Computed properties of CaFeS2O8 (C2/m)

This crystal was modelled from BaCoS2O8 (C2/m; itself a constructed crystal) by replacing Ba by Ca, then replacing Co by Fe.

HSE06: hybrid DFT (our DFT code), gave the structure
r2SCAN: meta-GGA DFT (our DFT code), relaxed for itself
AM05+U+SOC: plane-wave DFT (VASP; U = 4.5 eV on Mn d, U = 4 eV on Fe d, U = 4 eV on Co d), at the HSE06 geometry

Computing times, on virtual CPUs of a shared AMD EPYC server
Method | k-points | One run
HSE06 (our DFT code) | 5×5×3 | 1.9 min on 2 CPUs
r2SCAN (our DFT code) | 5×5×3 | 71 s on 1 CPU
AM05+U+SOC (VASP) | 5×5×3 | not given
LAK (VASP) | 5×5×3 | not given
B3LYP (our DFT code) | 3×3×2 | 98 s on 1 CPU
PBEsol+DMFT (w2dynamics) | 8×8×6 | not given
One run is the wall time to compute the 12-atom cell from scratch, at fixed geometry with those k-points, plus any analysis of its bands, orbitals and charges, which differs between methods. Semilocal runs correct the energies, forces and stresses of B3LYP (our DFT code) for a coarse k-mesh, and a single run's time leaves them out. DMFT's k-points and times are for primitive cells, which can have fewer atoms, and one run covers its bands and all the iterations of its loop.

The formation energy's elemental references include the S8 molecule. Bulk CaFeS2O8 was computed with parallel spins. At its relaxed geometry under PBEsol, the lower of two antiparallel starts ends within 15 meV per magnetic atom, so the true order is left open.

The crystal is monoclinic, C2/m (No. 12), with a = 8.183 Å, b = 5.300 Å, c = 7.131 Å, β = 92.6°. Its sites are O 4i (0.242, 0, 0.569), 4i (0.728, 0, 0.090), 8j (0.040, 0.271, 0.271); S 4i (0.645, 0, 0.266); Fe 2c (0, 0, 1/2); Ca 2a (0, 0, 0).

Band gap (eV): HSE06 gives 4.21, r2SCAN gives 1.23, AM05+U+SOC gives 3.22
Formation energy (eV/atom): HSE06 gives −1.924, r2SCAN gives −1.921
Spin moment per atom (μB): HSE06 gives 0.33, r2SCAN gives 0.33, AM05+U+SOC gives 0.33
Volume per atom (Å³): HSE06 gives 12.87, r2SCAN gives 12.57

AM05 in the program Quantum ESPRESSO disagrees on the band gap, giving 0.00 eV. Local-orbital LDA in the program CP2K has no result, as it didn't converge within the allowed steps. TASK in the program GPAW has no result, as it didn't converge within the allowed steps. Dynamical mean-field theory (PBEsol+DMFT in w2dynamics; U = 7.2 eV and J = 0.82 eV on Fe d; a static U of 8 eV on O p and 3 eV on S p) describes the paramagnet at 600 K. Such results depend on U and J. The paramagnet is an insulator, but the Monte Carlo doesn't settle the size of its gap. It has unscreened d moments of up to 3.9 μB.

At 0 K, HSE06 finds no imaginary vibration at the zone centre, though r2SCAN finds a vibration that is very soft or unstable.